Relaxed point defects in SSe3Be4 (I-42m)

Each is one defect in a periodic cell, named by the atoms that it adds and removes. Nearby atoms may have rearranged, and its site needn't be the most stable one. Unless it was free, the lattice is the bulk crystal's, which may come from another functional.

As in place of one Se atom (AsBe24S6Se17, charge +1, atomic moments summing to 1.2 μB), relaxed in r2SCAN:
48
Lattice="2.5446 -7.6338 -5.0857 2.5446 7.6338 -5.0857 7.6338 -2.5446 5.0857" pbc="T T T"
Se 5.086 -2.539 -7.628
Se 7.603 0.029 -7.616
Be 3.766 -3.77 -6.345
Be 6.404 -1.325 -6.324
Be 3.694 1.258 -6.218
Se 5.079 -5.08 -5.094
S 7.624 -2.542 -5.082
Se 5.108 0.014 -5.077
Se 10.16 -0.018 -5.118
S 2.545 2.561 -5.069
Se 5.086 5.108 -5.052
S 7.661 2.54 -5.04
Be 3.768 -6.466 -3.965
Be 11.506 -3.778 -3.859
Be 8.842 -1.31 -3.856
Be 6.404 -3.768 -3.849
Be 3.753 -1.327 -3.842
Be 6.416 1.331 -3.819
Be 3.776 3.776 -3.825
As 2.644 -5.049 -2.55
Se 10.201 -2.518 -2.562
Se 7.634 -5.079 -2.549
Se 5.07 -2.557 -2.541
Se 2.544 -0.001 -2.547
Se 7.624 -0.013 -2.533
Se 5.084 2.549 -2.527
Se 10.21 2.501 -2.531
Se 7.628 5.082 -2.539
Be 8.952 -8.957 -1.265
Be 1.247 -1.245 -1.251
Be 6.31 -6.287 -1.244
Be 8.943 -3.851 -1.246
Be 6.304 -1.227 -1.225
Be 3.871 1.21 -1.245
Be 8.941 1.218 -1.232
Be 6.312 3.863 -1.225
Be 3.875 -3.865 -1.136
S 10.183 -5.087 -0.018
Se 7.639 -2.545 0.001
S 5.083 0.004 0.007
Se 7.636 2.546 0.001
Be 8.912 -6.321 1.13
Be 6.337 -3.863 1.238
Be 3.871 -1.215 1.231
Be 8.944 -1.227 1.247
Be 6.315 1.232 1.232
Se 7.628 0.005 2.534
S 7.621 -2.573 5.042

As in place of one Se atom (AsBe24S6Se17, charge +3), loosely relaxed in r2SCAN:
48
Lattice="2.5446 -7.6338 -5.0857 2.5446 7.6338 -5.0857 7.6338 -2.5446 5.0857" pbc="T T T"
Se 5.017 -2.287 -7.552
Se 7.634 0.045 -7.57
Se 5.097 2.475 -7.551
Be 3.618 1.213 -6.455
Be 6.704 -1.511 -6.397
Be 3.831 -3.774 -6.325
As 4.643 -0.66 -5.598
S 2.838 -2.171 -5.238
S 2.555 -7.595 -5.107
Se 5.085 -5.072 -5.059
S 7.666 -2.633 -5.078
S 2.559 2.496 -5.114
Be 3.974 3.576 -4.085
Be 11.414 -3.661 -3.974
Be 8.773 -1.254 -3.962
Be 3.763 -6.413 -3.854
Be 6.409 -3.807 -3.821
Be 6.707 1.63 -3.54
Be 3.553 -1.592 -3.421
Se 10.031 -2.476 -2.732
Se 7.594 -0.011 -2.554
Se 7.647 -5.078 -2.513
Se 5.115 -2.593 -2.452
Se 2.565 0.047 -2.515
Se 5.062 2.557 -2.526
Be 8.89 -3.717 -1.33
Be 8.996 -8.918 -1.249
Be 6.344 -6.266 -1.205
Be 3.847 -3.881 -1.157
Be 1.222 -1.207 -1.204
Be 6.286 -1.187 -1.167
Be 3.875 1.225 -1.164
Be 8.953 1.217 -1.231
Be 6.387 3.857 -1.238
Se 7.641 -7.607 -0.027
S 5.109 -5.059 0.035
Se 2.546 -2.5 0.03
Se 7.647 -2.495 0.015
Se 7.655 2.515 -0.007
S 5.085 0.027 0.052
Be 6.348 -3.8 1.24
Be 3.891 -1.203 1.291
Be 8.948 -1.206 1.254
Be 6.328 1.25 1.268
Be 8.648 -6.637 1.583
Se 7.635 -5.058 2.565
Se 5.118 -2.518 2.559
Se 7.673 0.053 2.56

As in place of one Se atom (AsBe24S6Se17, charge +2, atomic moments summing to 0.6 μB), loosely relaxed in r2SCAN:
48
Lattice="2.5446 -7.6338 -5.0857 2.5446 7.6338 -5.0857 7.6338 -2.5446 5.0857" pbc="T T T"
Se 5.071 -2.545 -7.595
Se 7.584 0.004 -7.558
Se 5.091 2.531 -7.597
Be 6.508 -1.475 -6.386
Be 3.68 1.381 -6.379
Be 3.754 -3.816 -6.325
Se 5.076 -5.114 -5.082
Se 10.163 -0.019 -5.065
S 2.534 2.561 -5.065
Se 5.077 5.103 -5.064
S 7.625 -2.571 -5.036
As 5.064 0.055 -4.982
Be 3.756 -6.428 -3.86
Be 6.39 -3.815 -3.85
Be 11.508 -3.766 -3.865
Be 3.711 -1.417 -3.915
Be 6.469 1.384 -3.889
Be 3.785 3.761 -3.862
Be 8.849 -1.31 -3.847
Se 5.083 -2.545 -2.553
Se 2.559 0.005 -2.577
Se 7.617 -5.11 -2.528
Se 10.175 -2.565 -2.522
Se 7.622 0.005 -2.53
Se 5.07 2.546 -2.52
Se 7.624 5.099 -2.517
Be 8.942 1.255 -1.256
Be 8.954 -8.956 -1.23
Be 6.316 -6.312 -1.212
Be 8.924 -3.876 -1.241
Be 3.855 -3.849 -1.23
Be 1.233 -1.236 -1.242
Be 6.295 -1.218 -1.242
Be 3.863 1.202 -1.237
Be 6.339 3.845 -1.248
S 10.136 -5.145 -0.014
S 5.119 -5.039 0.007
Se 7.629 -2.536 -0.006
S 0.005 -0.006 -0.004
S 5.07 -0.006 0.019
Se 7.628 2.539 0.029
Be 8.913 -6.33 1.227
Be 6.327 -3.829 1.233
Be 3.869 -1.246 1.23
Be 8.941 -1.229 1.215
Be 6.306 1.21 1.239
Se 7.635 -5.081 2.548
Se 7.626 -0.023 2.543

As in place of one Se atom (AsBe64S16Se47, charge -1), relaxed in r2SCAN:
128
Lattice="0 -10.1784 -10.1715 -10.1784 0 -10.1715 10.1784 0 -10.1715" pbc="T T T"
As -0.003 -7.635 -27.964
Be -1.287 -8.821 -26.704
S -2.556 -7.636 -25.416
Be 1.322 -8.859 -24.213
Be -3.766 -8.848 -24.195
Be -1.319 -6.406 -24.213
Se 0 -7.634 -22.89
Se 2.542 -5.088 -22.884
Be -1.222 -8.95 -21.587
Be 3.866 -8.957 -21.586
Be -6.316 -8.941 -21.576
Be -3.865 -6.31 -21.586
Be 1.223 -6.317 -21.587
Be -1.229 -3.862 -21.584
S 0.002 -10.177 -20.342
Se -7.624 -7.638 -20.349
Se -2.545 -7.632 -20.343
Se 2.545 -7.635 -20.343
S -0.001 -5.09 -20.343
S 5.087 -5.089 -20.341
Se 2.543 -2.545 -20.339
Be 1.228 -8.953 -19.108
Be 6.328 -8.953 -19.111
Be -8.997 -8.914 -19.069
Be -3.867 -8.95 -19.103
Be -6.331 -6.313 -19.111
Be -1.227 -6.314 -19.109
Be 3.867 -6.316 -19.105
Be -3.866 -3.86 -19.113
Be 1.223 -3.861 -19.106
Be -1.226 -1.209 -19.108
Se -5.093 -7.632 -17.798
Se 0 -7.633 -17.799
Se 5.091 -7.632 -17.797
Se -7.624 -5.082 -17.792
Se -2.546 -5.088 -17.801
Se 2.546 -5.087 -17.796
Se 0.001 -2.543 -17.799
Be -6.428 -8.86 -16.497
Be -1.319 -8.861 -16.495
Be 3.773 -8.856 -16.498
Be -8.893 -6.45 -16.535
Be -3.772 -6.411 -16.498
Be 1.321 -6.406 -16.495
Be 6.429 -6.407 -16.496
Be -6.413 -3.771 -16.506
Be -1.318 -3.765 -16.499
Be 3.773 -3.766 -16.492
Be -3.763 -1.315 -16.508
Be 1.321 -1.303 -16.494
Se -5.09 -10.177 -15.256
S -2.543 -7.635 -15.256
S 2.544 -7.632 -15.256
Se -5.088 -5.09 -15.258
Se 0.001 -5.087 -15.256
Se 5.09 -5.088 -15.257
S -2.546 -2.548 -15.256
S 2.545 -2.545 -15.255
S -7.621 -7.629 -15.247
Se -0.002 -0.008 -15.248
Be -3.771 -8.863 -14.021
Be 1.316 -8.856 -14.018
Be -6.411 -6.419 -14.023
Be -1.315 -6.411 -14.017
Be 3.772 -6.403 -14.021
Be -8.873 -3.772 -14.028
Be -3.768 -3.774 -14.022
Be 1.324 -3.768 -14.018
Be 6.409 -3.77 -14.023
Be -6.41 -1.314 -14.021
Be -1.306 -1.317 -14.028
Be 3.77 -1.319 -14.024
Se 2.542 -10.174 -12.712
Se -5.088 -7.636 -12.713
Se 0.001 -7.633 -12.707
Se 5.089 -7.63 -12.714
Se -2.544 -5.094 -12.713
Se 2.546 -5.088 -12.712
Se 7.634 -5.088 -12.715
Se -5.089 -2.544 -12.712
Se 0.003 -2.543 -12.712
Se 5.089 -2.544 -12.714
Se 10.176 -2.543 -12.712
Se -2.541 0 -12.713
Se 2.545 0 -12.715
Se 7.633 0 -12.712
Be -1.227 -8.954 -11.392
Be -3.86 -6.328 -11.401
Be 1.228 -6.312 -11.39
Be -6.318 -3.866 -11.407
Be -1.215 -3.867 -11.408
Be 3.865 -3.864 -11.41
Be -8.965 -1.22 -11.406
Be -3.86 -1.223 -11.408
Be 1.23 -1.225 -11.412
Be 6.314 -1.225 -11.411
Se -2.551 -7.631 -10.174
S -0.002 -5.075 -10.181
S 5.091 -5.088 -10.172
Se -2.543 -2.543 -10.168
Se 2.545 -2.544 -10.172
Se 7.633 -2.543 -10.172
S -10.177 -0.01 -10.18
S -5.085 0.001 -10.169
S 5.087 -0.001 -10.173
Be -1.18 -6.35 -8.898
Be -3.859 -3.869 -8.924
Be 1.229 -3.882 -8.936
Be -6.318 -1.219 -8.923
Be -1.222 -1.228 -8.933
Be 3.866 -1.229 -8.941
Se -2.549 -5.082 -7.632
Se -5.089 -2.545 -7.627
Se 0.002 -2.547 -7.629
Se 5.09 -2.543 -7.628
Se -7.629 -0.006 -7.632
Se -2.546 -0.001 -7.624
Se 2.546 -0.001 -7.629
Se 7.626 -0.005 -7.627
Be -1.32 -3.785 -6.323
Be -3.773 -1.322 -6.32
Be 1.318 -1.323 -6.327
Se 0.004 -5.08 -5.08
S -2.545 -2.543 -5.084
S 2.545 -2.54 -5.083
Se -0.001 -0.001 -5.084
Se 5.089 0.001 -5.086
Be -1.323 -1.321 -3.847

As in place of one Se atom (AsBe64S16Se47, atomic moments summing to 0.6 μB), loosely relaxed in r2SCAN:
128
Lattice="0 -10.1784 -10.1715 -10.1784 0 -10.1715 10.1784 0 -10.1715" pbc="T T T"
As -0.004 -7.63 -27.855
Be -1.361 -8.834 -26.634
Se -0.011 -10.173 -25.409
S -2.577 -7.634 -25.385
S 2.58 -7.633 -25.387
Se 0.01 -5.093 -25.414
Be -3.784 -8.863 -24.173
Be 1.322 -8.855 -24.186
Be -1.32 -6.412 -24.186
Se -7.636 -10.174 -22.878
Se -0.001 -7.636 -22.874
Se 5.094 -7.639 -22.876
Se -2.542 -5.087 -22.878
Se 2.548 -5.088 -22.868
Be -6.307 -8.952 -21.583
Be -1.225 -8.954 -21.571
Be 3.863 -8.956 -21.577
Be -3.863 -6.313 -21.577
Be 1.224 -6.316 -21.573
Be -1.227 -3.864 -21.573
Se 7.622 -7.658 -20.365
S -5.093 -10.175 -20.332
Se -2.547 -7.633 -20.334
Se 2.547 -7.635 -20.334
S -0.001 -5.088 -20.333
S 5.094 -5.092 -20.332
Se 2.541 -2.535 -20.328
Be -8.96 -8.9 -19.199
Be 1.227 -8.955 -19.101
Be 6.313 -8.968 -19.1
Be -3.867 -8.948 -19.098
Be -6.313 -6.3 -19.101
Be -1.227 -6.315 -19.102
Be 3.867 -6.319 -19.099
Be -3.863 -3.858 -19.107
Be 1.221 -3.86 -19.099
Be -1.234 -1.209 -19.095
Se -7.682 -10.122 -17.799
Se -5.094 -7.625 -17.794
Se 0 -7.634 -17.794
Se 5.094 -7.64 -17.794
Se -7.62 -5.088 -17.78
Se -2.547 -5.085 -17.796
Se 2.545 -5.088 -17.797
Se 7.68 -5.148 -17.799
Se -5.088 -2.544 -17.794
Se -0.007 -2.537 -17.796
Se -2.558 -0.002 -17.78
Be -1.32 -8.86 -16.494
Be 3.772 -8.863 -16.492
Be -6.412 -8.846 -16.486
Be -8.816 -6.436 -16.463
Be -3.769 -6.405 -16.493
Be 1.321 -6.408 -16.495
Be 6.414 -6.423 -16.484
Be -6.404 -3.766 -16.489
Be -1.323 -3.766 -16.493
Be 3.767 -3.764 -16.497
Be -3.774 -1.323 -16.489
Be 1.299 -1.299 -16.493
S -2.546 -7.634 -15.255
S 2.547 -7.634 -15.256
Se -0.002 -5.087 -15.257
Se 5.091 -5.085 -15.263
S 7.638 -2.559 -15.266
S 2.539 -2.531 -15.266
Se -5.085 -5.088 -15.248
S -7.634 -2.544 -15.248
S -2.546 -2.545 -15.247
Se -5.095 -0.003 -15.245
Be -3.774 -8.861 -14.026
Be 1.321 -8.861 -14.026
Be -6.394 -6.405 -14
Be -1.32 -6.407 -14.024
Be 3.775 -6.408 -14.026
Be -8.855 -3.771 -14.011
Be -3.771 -3.769 -14.014
Be 1.318 -3.763 -14.031
Be 6.411 -3.774 -14.022
Be -6.41 -1.321 -14.013
Be -1.324 -1.319 -14.011
Be 3.767 -1.317 -14.024
Se 0.001 -7.634 -12.721
Se 5.085 -7.63 -12.705
Se -2.545 -5.093 -12.708
Se 2.549 -5.08 -12.728
Se -5.09 -2.544 -12.699
Se 0.004 -2.544 -12.709
Se 5.088 -2.546 -12.717
Se 10.173 -2.545 -12.709
Se -2.547 -0.001 -12.698
Se 2.544 -0.003 -12.708
Be -1.233 -8.96 -11.436
Be -3.87 -6.317 -11.411
Be 1.233 -6.306 -11.436
Be -6.314 -3.861 -11.395
Be -1.224 -3.866 -11.411
Be 3.865 -3.863 -11.411
Be -8.955 -1.225 -11.41
Be -3.864 -1.228 -11.396
Be 1.227 -1.225 -11.403
Be 6.313 -1.228 -11.412
S -0.012 -10.166 -10.182
Se 2.556 -7.61 -10.194
S 0.013 -5.099 -10.183
S 5.093 -5.083 -10.17
Se -2.54 -2.553 -10.159
Se 2.542 -2.551 -10.167
Se 7.637 -2.536 -10.166
S 0 -0.003 -10.16
S 5.086 -0.006 -10.171
Be -1.214 -6.37 -9.028
Be -3.848 -3.88 -8.928
Be 1.237 -3.88 -8.925
Be -6.328 -1.209 -8.927
Be -1.221 -1.231 -8.925
Be 3.864 -1.232 -8.935
Se 0.01 -2.554 -7.625
Se -5.089 -2.546 -7.63
Se -2.546 -0.001 -7.624
Se 2.548 -0.004 -7.624
Be -1.302 -3.79 -6.324
Be -3.769 -1.326 -6.325
Be 1.323 -1.323 -6.322
Se -5.091 -0.004 -5.09
Se 0.001 -0.002 -5.085
Be -1.32 -1.328 -3.86
Se -2.549 -0.01 -2.556
